Relaxed structures from a DFT study of the reaction Si-O + HF → Si-F + H-O of one molecule with one Si-O bond in amorphous SiOₓ with x = 1.5 (modelled as Si44O66)

They can include metastable forms, forms that only their symmetry keeps from distorting, and reference structures, such as a clean host or a free molecule. Many lattices were held, and may come from another functional. Learned potentials proposed many of the starting structures, and made any amorphous part.

A cell of the film with the gas or its products, at a minimum along the reaction's path (1 F, 1 H, 66 O and 44 Si atoms), relaxed in r2SCAN+rVV10:
112
Lattice="12.1691 0.0529 -0.1121 0.053 12.0625 -0.1557 -0.1116 -0.1557 11.8774" pbc="T T T"
Si 7.665 4.625 -0.109
O 2.249 6.123 0.051
O 0.704 0.721 0.155
O 2.807 11.187 0.271
Si 1.831 7.576 0.65
O 3.102 1.698 0.666
O 5.528 7.35 0.72
O 0.22 7.753 0.721
O 8.677 10.996 0.787
Si 2.088 0.497 1.002
Si 11.263 6.662 0.955
O 6.836 0.955 1.206
O 7.691 4.912 1.481
O 12.118 5.391 1.551
Si 7.86 11.959 1.791
O 10.18 7.16 2.047
O 2.42 7.715 2.16
Si 5.476 7.09 2.337
F 4.626 3.81 2.37
H 3.707 4.05 2.456
O 1.826 0.44 2.606
O 6.93 10.958 2.647
O 8.905 0.728 2.787
O 2.428 5.163 2.824
Si 7.271 5.649 2.879
Si 0.769 5.156 3.045
Si 3.288 6.604 2.992
O 5.704 8.577 3.029
O 8.321 8.705 2.99
Si 9.052 7.253 3.234
O 10.863 2.48 3.412
Si 6.981 9.521 3.384
Si 9.836 1.319 3.947
O 0.518 6.515 3.902
O 6.887 4.5 3.994
Si 12.081 3.379 4.05
Si 1.724 0.871 4.189
O 1.262 2.436 4.294
O 10.744 0.113 4.566
O 3.392 6.888 4.585
O 3.174 0.799 4.912
O 8.836 1.952 5.044
O 5.057 2.654 4.976
O 7.024 9.862 4.959
O 0.769 8.804 5.222
Si 6.018 3.945 5.255
Si 10.084 7.203 5.344
Si 0.244 7.257 5.315
Si -0.02 -0.057 5.523
O 5.594 0.063 5.484
O 11.582 3.906 5.502
Si 4.532 1.273 5.656
O 5.105 5.185 5.786
O 9.667 5.708 5.909
Si 4.206 6.535 5.961
Si 6.358 10.848 6.071
O 5.177 7.797 6.294
O 9.48 8.381 6.312
Si 0.565 9.979 6.339
O 7.063 3.406 6.379
Si 8.383 2.476 6.504
O 1.093 6.504 6.473
Si 10.539 4.522 6.581
O 11.92 0.976 6.726
O 9.555 3.379 7.135
O 1.963 10.274 7.126
Si 5.144 9.181 7.229
O 4.345 1.452 7.271
O 11.652 9.504 7.336
O 9.368 10.808 7.381
O 8.166 1.211 7.478
Si 2.406 6.548 7.451
Si 10.046 9.328 7.52
Si 7.969 11.674 7.554
O 11.373 5.116 7.818
Si 2.986 9.476 8.123
O 1.946 1.155 8.192
O 3.096 3.554 8.166
Si 0.343 1.244 8.308
O 2.391 7.958 8.3
Si 3.316 1.97 8.409
O 12.046 2.751 8.686
Si 2.303 4.799 8.935
Si 0.042 4.281 9.086
O 7.748 8.087 9.117
Si 6.245 8.707 9.218
O 11.996 0.262 9.312
Si 9.33 8.278 9.468
O 2.999 10.175 9.6
O 9.964 6.825 9.774
Si 7.361 11.4 9.798
O 3.775 1.722 9.942
O 5.336 7.626 10.016
O 6.323 10.127 10.025
O 11.505 4.737 10.368
O 6.552 0.678 10.462
O 0.612 10.266 10.749
Si 12.029 11.759 10.666
O 9.488 9.189 10.818
Si 10.286 5.679 10.886
Si 3.285 5.256 10.992
O 6.497 5.42 10.994
Si 2.196 9.996 10.999
O 8.999 4.733 11.119
Si 5.263 6.472 11.149
O 10.499 11.623 11.109
Si 9.137 10.751 11.16
Si 4.03 2.211 11.491
O 2.392 8.501 11.547
O 7.199 2.922 11.556
O 3.717 3.799 11.594
Si 6.266 1.618 11.757

A cell of the film after the reaction (1 F, 1 H, 66 O and 44 Si atoms), relaxed in r2SCAN+rVV10:
112
Lattice="12.1691 0.0529 -0.1121 0.053 12.0625 -0.1557 -0.1116 -0.1557 11.8774" pbc="T T T"
O 0.747 0.756 0.153
O 2.81 11.181 0.322
O 3.168 1.691 0.646
O 5.62 7.452 0.642
Si 1.846 7.381 0.68
O 8.669 10.885 0.808
O 0.253 7.507 0.904
Si 2.122 0.522 1.008
Si 11.006 6.767 0.968
O 6.96 0.955 1.182
O 7.773 4.962 1.448
O 9.916 7.68 1.743
O 1.307 4.53 1.806
Si 7.951 11.948 1.794
H 2.205 4.244 2.019
O 11.136 5.507 2.008
O 2.545 7.304 2.135
Si 5.68 7.276 2.268
O 1.857 0.491 2.608
O 9.05 0.673 2.749
Si 7.393 5.753 2.831
O 7.019 11.091 2.778
F 3.641 4.956 2.862
O 5.809 8.763 2.943
Si 0.28 5.017 2.958
Si 3.674 6.572 3.019
Si 9.135 7.394 3.172
O 8.384 8.836 3.301
Si 7.031 9.658 3.508
O 10.914 2.329 3.55
O 6.844 4.623 3.926
O 0.782 6.301 3.856
Si 9.886 1.17 4.015
Si 1.755 0.929 4.185
Si 12.055 3.307 4.173
O 1.327 2.498 4.293
O 10.836 12.019 4.477
O 3.515 6.834 4.6
O 3.211 0.836 4.897
O 5.031 2.765 4.94
O 8.852 1.777 5.093
O 6.92 9.925 5.08
Si 6.059 4.011 5.229
Si 0.429 7.139 5.215
Si 10.269 7.144 5.219
O 0.937 8.704 5.189
Si 0.118 11.949 5.371
O 5.651 0.189 5.478
Si 4.551 1.364 5.633
O 11.686 3.717 5.691
O 9.844 5.643 5.772
O 5.245 5.249 5.897
Si 4.288 6.565 6.02
O 9.61 8.292 6.196
Si 6.296 10.967 6.153
O 7.109 3.364 6.28
O 5.183 7.888 6.324
Si 0.663 9.899 6.282
Si 8.407 2.425 6.506
O 1.181 6.417 6.459
Si 10.596 4.476 6.611
O 12.005 0.879 6.764
O 9.533 3.389 7.127
O 11.686 9.485 7.238
O 1.998 10.214 7.166
O 4.359 1.471 7.255
Si 5.122 9.254 7.285
O 9.344 10.744 7.269
Si 10.081 9.287 7.406
Si 2.461 6.511 7.476
O 8.201 1.214 7.553
Si 8.002 11.666 7.577
O 11.373 5.092 7.875
O 3.027 3.508 8.041
Si 2.977 9.425 8.21
O 1.989 1.075 8.313
O 2.386 7.903 8.347
Si 0.379 1.191 8.356
Si 3.33 1.964 8.399
O 12.088 2.718 8.707
Si 2.347 4.738 8.92
Si 0.076 4.255 9.124
O 7.79 8.116 9.084
Si 6.291 8.737 9.21
O 11.976 0.227 9.356
Si 9.384 8.287 9.391
O 10.007 6.829 9.7
O 2.949 10.081 9.703
Si 7.428 11.387 9.825
O 3.858 1.85 9.927
O 5.373 7.616 9.945
O 6.378 10.124 10.074
O 6.615 0.684 10.443
O 11.557 4.755 10.407
O 9.584 9.209 10.733
Si 12.032 11.764 10.726
Si 10.303 5.699 10.837
Si 3.387 5.201 10.947
O 0.578 10.251 10.854
O 9.031 4.723 11.032
O 6.547 5.439 10.977
Si 5.32 6.497 11.113
Si 2.154 9.947 11.115
Si 9.179 10.728 11.19
O 10.511 11.651 11.219
Si 4.11 2.226 11.503
O 7.239 2.941 11.558
Si 6.345 1.612 11.747
O 3.863 3.825 11.715
Si 7.61 4.488 11.74
O 2.128 5.931 11.683
O 2.316 8.485 11.743

A cell of the film with the gas or its products, at a minimum along the reaction's path (1 F, 1 H, 66 O and 44 Si atoms), relaxed in r2SCAN+rVV10:
112
Lattice="12.1691 0.0529 -0.1121 0.053 12.0625 -0.1557 -0.1116 -0.1557 11.8774" pbc="T T T"
Si 7.637 4.612 -0.129
O 2.264 6.076 0.074
O 0.747 0.68 0.181
O 2.845 11.141 0.314
O 3.15 1.651 0.69
O 5.558 7.313 0.717
Si 1.859 7.527 0.688
O 0.25 7.72 0.746
O 8.704 10.94 0.798
Si 2.129 0.457 1.031
Si 11.287 6.637 0.993
O 6.928 0.955 1.217
O 7.512 4.878 1.452
O 12.139 5.364 1.587
Si 7.903 11.914 1.801
O 10.198 7.191 2.05
O 2.443 7.659 2.199
Si 5.48 7.073 2.341
O 1.863 0.408 2.636
O 6.947 10.939 2.653
O 8.968 0.652 2.813
O 2.438 5.113 2.856
Si 7.263 5.642 2.875
H 10.044 3.617 3.009
F 9.719 4.529 3.037
Si 3.306 6.518 3.009
O 5.692 8.574 3.014
O 8.324 8.678 3.015
Si 0.804 5.112 3.07
Si 9.057 7.217 3.23
O 10.914 2.404 3.428
Si 6.981 9.493 3.387
Si 9.889 1.215 3.989
O 6.811 4.484 3.969
O 0.516 6.447 3.954
Si 1.772 0.799 4.227
Si -0.018 3.279 4.217
O 1.29 2.353 4.384
O 10.81 0.036 4.6
O 3.439 6.811 4.604
O 3.224 0.729 4.942
O 5.05 2.639 4.973
O 7.015 9.834 4.962
O 8.902 1.889 5.064
Si 6.023 3.921 5.274
O 0.805 8.737 5.268
Si 0.255 7.196 5.359
Si 10.089 7.151 5.354
Si 0.096 11.928 5.414
O 5.656 0.067 5.519
O 11.583 3.846 5.529
Si 4.566 1.252 5.68
O 5.14 5.145 5.876
O 9.676 5.673 5.965
Si 4.223 6.491 5.999
Si 6.378 10.817 6.089
O 7.096 3.346 6.348
O 5.183 7.767 6.32
O 9.488 8.347 6.307
Si 0.594 9.906 6.386
Si 8.413 2.422 6.514
O 1.105 6.451 6.526
Si 10.551 4.48 6.613
O 11.981 0.916 6.757
O 9.568 3.332 7.162
Si 5.161 9.153 7.248
O 1.981 10.226 7.181
O 4.376 1.442 7.295
O 11.669 9.432 7.369
O 9.401 10.761 7.399
O 8.187 1.16 7.485
Si 2.422 6.505 7.499
Si 10.058 9.269 7.53
Si 8 11.621 7.569
O 11.397 5.053 7.85
O 3.081 3.524 8.159
Si 3.014 9.432 8.169
O 1.993 1.097 8.251
Si 0.388 1.186 8.347
O 2.416 7.917 8.345
Si 3.344 1.953 8.433
O 12.08 2.691 8.718
Si 2.317 4.75 8.988
Si 0.055 4.223 9.129
O 7.76 8.021 9.148
Si 6.268 8.669 9.232
O 12.033 0.2 9.343
Si 9.346 8.22 9.48
O 3.038 10.132 9.646
O 9.99 6.775 9.797
Si 7.398 11.354 9.813
O 3.817 1.763 9.97
O 5.322 7.61 10.016
O 6.365 10.081 10.049
O 11.495 4.665 10.403
O 6.574 0.625 10.477
Si 12.07 11.708 10.701
O 9.519 9.147 10.818
O 0.651 10.216 10.795
O 6.505 5.403 10.921
Si 10.308 5.645 10.93
Si 3.318 5.2 11.049
Si 2.235 9.946 11.045
Si 5.272 6.448 11.143
O 10.539 11.576 11.149
O 9.006 4.732 11.197
Si 9.175 10.705 11.173
Si 4.078 2.189 11.534
O 7.218 2.899 11.5
O 2.435 8.453 11.591
O 3.815 3.783 11.72
Si 6.316 1.584 11.759

A cell of the film with the gas or its products, at a minimum along the reaction's path (1 F, 1 H, 66 O and 44 Si atoms), relaxed in r2SCAN+rVV10:
112
Lattice="12.1691 0.0529 -0.1121 0.053 12.0625 -0.1557 -0.1116 -0.1557 11.8774" pbc="T T T"
Si 7.772 4.553 -0.082
Si 6.409 1.726 -0.026
O 0.747 0.719 0.142
O 2.305 6.111 0.061
O 2.833 11.168 0.294
O 3.136 1.676 0.696
O 5.634 7.348 0.726
Si 1.914 7.564 0.676
O 0.302 7.729 0.81
O 8.704 11.085 0.85
Si 2.109 0.477 1.015
Si 11.329 6.654 1.06
O 6.814 0.925 1.342
O 7.894 4.828 1.508
O 0.017 5.35 1.803
Si 7.617 11.713 1.861
O 10.23 7.194 2.117
O 2.607 7.713 2.139
O 6.56 10.55 2.249
Si 5.565 6.919 2.309
H 10.327 2.401 2.426
O 10.131 1.462 2.514
O 1.84 0.381 2.614
O 2.519 5.183 2.859
Si 7.382 5.566 2.874
Si 3.411 6.559 2.989
O 8.277 8.649 3.026
Si 0.922 5.331 3.151
O 5.684 8.292 3.208
Si 9.086 7.244 3.29
Si 6.863 9.385 3.334
O 8.33 12.047 3.279
F 10.687 3.749 3.548
Si 9.53 0.89 3.902
O 6.868 4.416 3.937
O 0.67 6.764 3.876
O 0.8 2.333 3.985
Si 1.564 0.894 4.144
Si -0.004 3.668 4.333
O 3.516 6.881 4.579
O 10.65 -0.006 4.68
O 6.928 9.978 4.826
O 2.974 1.086 4.947
O 8.959 2.003 4.936
O 5.051 2.671 4.986
Si 6.06 3.923 5.261
Si 0.329 7.361 5.342
O 0.853 8.901 5.345
O 5.362 0.032 5.447
Si 10.169 7.211 5.374
Si 12.084 0.013 5.473
Si 4.414 1.329 5.658
O 11.859 3.897 5.789
O 5.205 5.186 5.825
O 9.847 5.675 5.886
Si 4.283 6.529 5.973
Si 6.284 10.891 6.005
O 7.145 3.37 6.33
O 5.244 7.785 6.344
Si 8.485 2.46 6.417
O 9.534 8.314 6.402
O 1.141 6.515 6.472
Si 0.588 10.059 6.461
Si 10.649 4.527 6.689
O 11.913 1.048 6.756
O 9.628 3.362 7.101
Si 5.199 9.184 7.245
O 1.987 10.36 7.242
O 4.308 1.475 7.285
O 8.261 1.18 7.372
O 11.658 9.548 7.423
O 9.295 10.741 7.384
Si 2.458 6.561 7.457
Si 7.942 11.68 7.511
Si 10.057 9.311 7.59
O 11.342 5.166 7.988
O 3.094 3.577 8.163
Si 3.044 9.501 8.151
O 1.934 1.185 8.281
O 2.436 7.984 8.281
Si 0.328 1.286 8.351
Si 3.31 2 8.447
O 12.055 2.792 8.762
Si 2.351 4.824 8.975
O 7.803 8.04 9.144
Si 0.09 4.314 9.19
Si 6.307 8.679 9.232
O 11.955 0.283 9.324
Si 9.366 8.273 9.557
O 3.098 10.164 9.642
Si 7.389 11.397 9.809
O 10.025 6.842 9.904
O 3.815 1.791 9.973
O 5.411 7.57 10.012
O 6.392 10.092 10.046
O 11.623 4.769 10.503
O 6.551 0.623 10.559
O 0.667 10.278 10.71
Si 12.055 11.755 10.67
O 9.455 9.192 10.907
Si 3.363 5.233 11.045
Si 10.355 5.669 10.985
Si 2.24 9.99 11.008
O 9.089 4.664 11.109
O 6.577 5.359 11.065
Si 5.354 6.438 11.169
Si 9.15 10.772 11.22
O 10.543 11.584 11.151
Si 4.071 2.208 11.543
O 2.412 8.487 11.534
O 7.265 2.851 11.631
O 3.815 3.804 11.715

A cell of the film after the reaction (1 F, 1 H, 66 O and 44 Si atoms), relaxed in r2SCAN+rVV10:
112
Lattice="12.1691 0.0529 -0.1121 0.053 12.0625 -0.1557 -0.1116 -0.1557 11.8774" pbc="T T T"
Si 7.769 4.56 -0.086
Si 6.41 1.731 -0.026
O 0.751 0.724 0.132
O 2.301 6.114 0.061
O 2.834 11.17 0.294
O 3.139 1.678 0.696
O 5.633 7.35 0.725
Si 1.91 7.567 0.677
O 0.298 7.735 0.808
O 8.709 11.096 0.854
Si 2.109 0.48 1.011
Si 11.329 6.656 1.059
O 6.818 0.935 1.344
O 7.892 4.838 1.503
O 0.025 5.357 1.799
Si 7.619 11.723 1.863
O 10.231 7.191 2.119
O 2.601 7.714 2.141
O 6.565 10.557 2.249
Si 5.563 6.924 2.308
H 10.331 2.375 2.427
O 10.207 1.427 2.548
O 1.834 0.385 2.61
O 2.521 5.184 2.864
Si 7.379 5.568 2.872
Si 3.409 6.562 2.99
O 8.277 8.649 3.023
Si 0.922 5.332 3.151
O 5.683 8.299 3.204
Si 9.085 7.244 3.291
Si 6.865 9.388 3.332
O 8.276 0.002 3.436
F 10.68 3.76 3.518
Si 9.547 0.873 3.917
O 6.861 4.407 3.924
O 0.668 6.763 3.879
O 0.791 2.334 3.988
Si 1.553 0.893 4.14
Si -0.019 3.668 4.322
O 3.518 6.886 4.58
O 10.689 12.014 4.551
O 6.932 9.982 4.824
O 2.963 1.08 4.947
O 8.989 2.003 4.942
O 5.04 2.666 4.979
Si 6.055 3.916 5.25
Si 0.328 7.355 5.347
O 5.354 0.028 5.447
Si 10.166 7.213 5.377
O 0.853 8.895 5.355
Si 12.084 0.002 5.477
Si 4.404 1.326 5.655
O 11.831 3.899 5.774
O 5.207 5.182 5.817
O 9.828 5.683 5.895
Si 4.287 6.525 5.973
Si 6.282 10.89 6.004
O 7.143 3.357 6.312
O 5.252 7.778 6.346
Si 8.488 2.458 6.414
O 9.536 8.323 6.401
O 1.144 6.507 6.473
Si 0.594 10.055 6.47
Si 10.636 4.532 6.689
O 11.918 1.049 6.752
O 9.615 3.37 7.112
Si 5.204 9.18 7.244
O 1.994 10.356 7.248
O 4.301 1.474 7.282
O 8.262 1.179 7.369
O 11.66 9.551 7.432
O 9.295 10.743 7.389
Si 2.461 6.557 7.457
Si 7.94 11.681 7.512
Si 10.058 9.315 7.594
O 11.344 5.168 7.982
O 3.09 3.575 8.164
Si 3.051 9.495 8.154
O 1.932 1.181 8.291
Si 0.326 1.286 8.349
O 2.439 7.98 8.281
Si 3.308 1.998 8.449
O 12.053 2.794 8.755
Si 2.349 4.822 8.976
O 7.804 8.035 9.15
Si 0.088 4.315 9.185
Si 6.31 8.679 9.233
O 11.945 0.285 9.319
Si 9.366 8.276 9.56
O 3.108 10.158 9.645
Si 7.39 11.399 9.81
O 10.034 6.847 9.904
O 3.82 1.793 9.973
O 5.407 7.574 10.012
O 6.396 10.092 10.047
O 11.62 4.767 10.499
O 6.551 0.624 10.563
O 0.673 10.282 10.701
Si 12.056 11.756 10.664
O 9.452 9.193 10.911
Si 3.36 5.236 11.046
Si 10.356 5.671 10.983
Si 2.244 9.991 11.007
O 9.085 4.673 11.104
O 6.572 5.36 11.06
Si 5.35 6.441 11.168
Si 9.152 10.775 11.223
O 10.547 11.582 11.154
Si 4.073 2.211 11.543
O 2.411 8.489 11.537
O 7.267 2.855 11.629
O 3.813 3.807 11.717

A cell of the film with the gas or its products, at a minimum along the reaction's path (1 F, 1 H, 66 O and 44 Si atoms), relaxed in r2SCAN+rVV10:
112
Lattice="12.1691 0.0529 -0.1121 0.053 12.0625 -0.1557 -0.1116 -0.1557 11.8774" pbc="T T T"
O 2.228 6.092 0.058
O 0.728 0.704 0.182
O 2.818 11.161 0.32
O 3.132 1.671 0.693
O 5.51 7.343 0.708
Si 1.815 7.537 0.684
O 0.204 7.718 0.754
O 8.636 10.941 0.761
Si 2.106 0.481 1.04
Si 11.243 6.626 0.988
O 6.92 0.988 1.233
O 7.559 4.927 1.439
O 12.087 5.353 1.581
Si 7.879 11.916 1.793
O 10.14 7.131 2.057
O 2.401 7.673 2.193
Si 5.433 7.086 2.326
O 1.834 0.446 2.644
O 6.914 10.947 2.644
O 8.968 0.606 2.816
O 2.403 5.122 2.828
Si 7.213 5.658 2.859
Si 3.262 6.527 2.997
O 5.659 8.58 3.009
O 8.295 8.687 2.997
Si 0.768 5.101 3.055
Si 9.007 7.219 3.24
O 11.084 2.227 3.391
F 9.461 4.349 3.423
Si 6.949 9.5 3.373
Si 9.926 1.22 3.938
H 9.104 3.63 3.942
O 6.714 4.472 3.912
O 0.485 6.436 3.947
Si 1.727 0.843 4.236
Si -0.024 3.248 4.175
O 1.356 2.423 4.422
O 3.389 6.815 4.593
O 10.677 0.022 4.731
O 8.942 2.149 4.878
O 6.984 9.829 4.95
O 3.167 0.68 4.974
O 4.987 2.619 4.973
Si 5.948 3.916 5.237
O 0.777 8.754 5.241
Si 0.227 7.211 5.338
Si 10.063 7.161 5.349
Si 0.037 11.954 5.428
O 5.617 0.057 5.516
O 11.531 3.828 5.474
Si 4.513 1.228 5.686
O 5.08 5.138 5.855
O 9.669 5.689 5.983
Si 4.172 6.491 5.986
Si 6.336 10.801 6.08
O 7.071 3.368 6.279
O 5.142 7.758 6.308
O 9.457 8.358 6.295
Si 8.409 2.472 6.403
Si 0.574 9.92 6.367
O 1.065 6.478 6.523
Si 10.549 4.477 6.59
O 11.974 0.935 6.782
O 9.539 3.344 7.137
O 8.21 1.125 7.24
Si 5.125 9.142 7.239
O 1.96 10.221 7.171
O 4.347 1.429 7.302
O 11.649 9.435 7.348
O 9.378 10.761 7.388
Si 2.382 6.512 7.495
Si 10.04 9.275 7.515
Si 7.985 11.634 7.508
O 11.408 5.024 7.826
O 3.063 3.522 8.153
Si 2.983 9.432 8.174
O 1.976 1.092 8.303
Si 0.37 1.183 8.376
Si 3.327 1.954 8.446
O 2.389 7.916 8.355
O 12.057 2.682 8.761
Si 2.3 4.749 8.98
Si 0.045 4.217 9.131
O 7.744 8.024 9.138
Si 6.258 8.687 9.207
O 11.994 0.189 9.354
Si 9.331 8.236 9.463
O 2.996 10.14 9.648
O 9.992 6.799 9.776
Si 7.401 11.411 9.771
O 3.822 1.786 9.979
O 5.308 7.653 10.02
O 6.37 10.128 9.972
O 11.484 4.691 10.392
O 6.573 0.658 10.484
Si 12.041 11.722 10.721
O 9.499 9.169 10.797
O 0.617 10.227 10.82
O 6.473 5.432 10.927
Si 10.285 5.661 10.906
Si 3.291 5.218 11.041
O 8.975 4.749 11.131
Si 5.24 6.479 11.133
Si 2.203 9.963 11.055
Si 9.15 10.726 11.152
O 10.514 11.595 11.184
Si 4.064 2.212 11.545
O 7.191 2.931 11.511
O 2.394 8.468 11.597
O 3.798 3.809 11.724
Si 7.513 4.487 11.733
Si 6.302 1.609 11.772

A cell of the film with the gas or its products, at a minimum along the reaction's path (1 F, 1 H, 66 O and 44 Si atoms), relaxed in r2SCAN+rVV10:
112
Lattice="12.1691 0.0529 -0.1121 0.053 12.0625 -0.1557 -0.1116 -0.1557 11.8774" pbc="T T T"
Si 7.652 4.625 -0.11
O 2.207 6.093 0.08
O 0.708 0.705 0.199
O 2.801 11.156 0.323
O 3.116 1.667 0.698
O 5.491 7.375 0.743
Si 1.81 7.546 0.694
F 10.047 2.811 0.847
O 0.199 7.727 0.775
O 8.684 11 0.831
Si 2.092 0.476 1.041
Si 11.233 6.637 0.991
O 6.853 0.97 1.239
O 7.681 4.901 1.486
O 12.07 5.363 1.601
H 10.397 2.703 1.72
Si 7.838 11.94 1.826
O 10.145 7.149 2.075
O 2.42 7.68 2.195
Si 5.447 7.074 2.353
O 1.83 0.427 2.646
O 6.88 10.924 2.636
O 8.853 0.676 2.893
O 2.375 5.142 2.882
Si 7.254 5.641 2.88
Si 3.261 6.536 3.022
O 8.285 8.684 3.028
Si 0.74 5.144 3.087
O 5.667 8.548 3.077
Si 9.032 7.239 3.272
O 10.819 2.454 3.38
Si 6.942 9.502 3.407
Si 9.812 1.289 4.009
O 6.791 4.474 3.958
O 0.45 6.492 3.954
Si 12.039 3.362 4.076
Si 1.709 0.848 4.227
O 1.194 2.394 4.341
O 10.751 0.115 4.619
O 3.388 6.86 4.61
O 3.154 0.804 4.961
O 5.022 2.66 4.98
O 6.996 9.874 4.974
O 8.865 1.974 5.11
Si 5.987 3.946 5.274
O 0.762 8.778 5.279
Si 0.222 7.235 5.372
Si 10.06 7.197 5.394
Si 0.041 11.98 5.417
O 5.582 0.075 5.512
O 11.477 3.839 5.517
Si 4.517 1.281 5.688
O 5.104 5.187 5.835
O 9.636 5.704 5.962
Si 4.188 6.53 5.995
Si 6.335 10.849 6.098
O 5.153 7.8 6.323
O 9.45 8.382 6.349
O 7.044 3.405 6.38
Si 0.553 9.957 6.389
O 1.087 6.475 6.515
Si 8.359 2.481 6.56
Si 10.499 4.507 6.628
O 11.944 0.955 6.772
O 9.503 3.394 7.225
O 1.947 10.266 7.18
O 4.352 1.471 7.305
Si 5.131 9.178 7.264
O 11.629 9.492 7.379
O 9.353 10.817 7.396
O 8.12 1.209 7.514
Si 2.396 6.537 7.499
Si 10.02 9.333 7.553
Si 7.947 11.667 7.586
O 11.385 5.088 7.831
O 3.07 3.561 8.162
Si 2.975 9.467 8.171
O 1.964 1.14 8.25
O 2.376 7.951 8.337
Si 0.36 1.226 8.356
Si 3.319 1.988 8.441
O 12.051 2.733 8.72
Si 2.297 4.783 8.989
Si 0.036 4.263 9.121
O 7.737 8.046 9.167
Si 6.241 8.686 9.249
O 12.011 0.243 9.355
Si 9.32 8.278 9.503
O 2.992 10.156 9.652
O 10.015 6.851 9.79
Si 7.354 11.384 9.834
O 3.782 1.795 9.979
O 5.305 7.617 10.032
O 6.327 10.102 10.062
O 11.484 4.724 10.39
O 6.528 0.654 10.495
Si 12.029 11.747 10.711
O 0.603 10.249 10.8
Si 10.274 5.681 10.9
O 9.465 9.185 10.856
O 6.445 5.414 11.035
Si 2.184 9.97 11.049
O 8.94 4.797 11.064
Si 3.273 5.227 11.063
O 10.498 11.61 11.14
Si 5.226 6.477 11.18
Si 9.132 10.751 11.198
Si 4.039 2.217 11.545
O 7.176 2.928 11.535
O 2.37 8.471 11.588
O 3.759 3.809 11.735
Si 6.274 1.614 11.78

A cell of the film with the gas or its products, at a minimum along the reaction's path (1 F, 1 H, 66 O and 44 Si atoms), relaxed in r2SCAN+rVV10:
112
Lattice="12.1691 0.0529 -0.1121 0.053 12.0625 -0.1557 -0.1116 -0.1557 11.8774" pbc="T T T"
Si 6.494 1.825 -0.049
O 2.4 6.131 -0.024
O 0.798 0.725 0.2
O 2.938 11.242 0.278
Si 2.037 7.581 0.606
O 0.434 7.789 0.608
O 5.575 7.22 0.744
O 8.445 10.933 0.68
O 3.19 1.725 0.874
Si 11.43 6.785 0.91
Si 2.164 0.494 1.08
O 6.971 1.131 1.349
O 7.907 5.011 1.403
O 12.168 5.484 1.586
Si 7.912 11.97 1.789
O 10.457 7.543 1.958
O 2.604 7.679 2.124
Si 5.618 7.058 2.373
O 1.837 0.345 2.669
O 9.154 0.554 2.658
Si 7.659 5.924 2.728
O 6.936 11.092 2.728
O 2.502 5.164 2.826
Si 0.866 5.156 3.046
Si 3.401 6.545 3.005
O 5.891 8.585 2.962
O 8.523 9.01 2.993
H 6.105 2.899 3.133
Si 9.297 7.568 3.106
O 11.057 2.329 3.351
Si 7.073 9.617 3.387
O 5.701 3.661 3.57
Si 9.943 1.248 3.87
F 7.884 4.973 4.006
O 0.597 6.471 3.968
Si 0.031 3.263 4.13
Si 1.66 0.768 4.25
O 1.384 2.379 4.354
O 3.427 6.926 4.586
O 10.685 0.079 4.728
O 8.829 1.99 4.768
O 7.043 9.867 4.973
O 3 0.411 5.101
Si 5.564 3.629 5.196
Si 10.206 7.304 5.286
O 0.921 8.793 5.269
O 11.586 3.834 5.433
Si 0.351 7.262 5.353
Si 0.006 11.967 5.468
O 5.509 -0.006 5.633
O 4.466 2.498 5.553
O 5.061 5.101 5.643
O 9.808 5.798 5.796
Si 4.232 6.475 5.935
Si 4.255 0.959 5.962
O 6.895 3.213 6.02
Si 6.369 10.781 6.137
Si 8.31 2.473 6.221
O 5.263 7.674 6.325
O 9.536 8.431 6.272
Si 0.649 9.948 6.392
Si 10.53 4.52 6.461
O 1.129 6.479 6.548
O 11.972 0.888 6.876
O 9.383 3.473 6.882
O 8.205 1.21 7.222
Si 5.205 9.072 7.239
O 2.025 10.211 7.218
O 11.706 9.474 7.362
O 9.427 10.836 7.358
Si 2.477 6.452 7.483
Si 10.089 9.351 7.504
Si 8.034 11.717 7.499
O 4.061 0.905 7.581
O 11.344 4.993 7.767
O 3.078 3.277 8.233
Si 3.074 9.386 8.161
O 2.507 7.852 8.369
Si 0.172 1.149 8.529
O 1.758 1.009 8.741
Si 3.196 1.718 8.681
O 11.867 2.688 8.789
Si 2.345 4.613 8.92
Si 0.037 4.211 9.048
O 7.81 8.011 9.089
Si 6.342 8.704 9.212
Si 9.38 8.27 9.436
O 11.659 0.216 9.499
O 3.152 10.149 9.605
O 10.085 6.848 9.719
Si 7.52 11.473 9.768
O 6.506 10.167 9.92
O 5.426 7.704 10.102
O 3.814 1.629 10.166
O 11.666 4.832 10.347
O 6.689 0.671 10.591
O 0.767 10.295 10.749
O 9.496 9.138 10.818
Si 12.053 11.699 10.821
O 6.656 5.475 10.924
Si 10.421 5.738 10.859
O 9.158 4.74 11.042
Si 3.405 5.182 10.957
Si 2.352 10.031 11.012
Si 5.365 6.452 11.12
Si 9.202 10.701 11.195
O 10.627 11.411 11.504
O 7.281 2.986 11.551
O 2.607 8.547 11.565
Si 4.115 2.198 11.666
O 3.872 3.802 11.717
Si 7.709 4.524 11.699
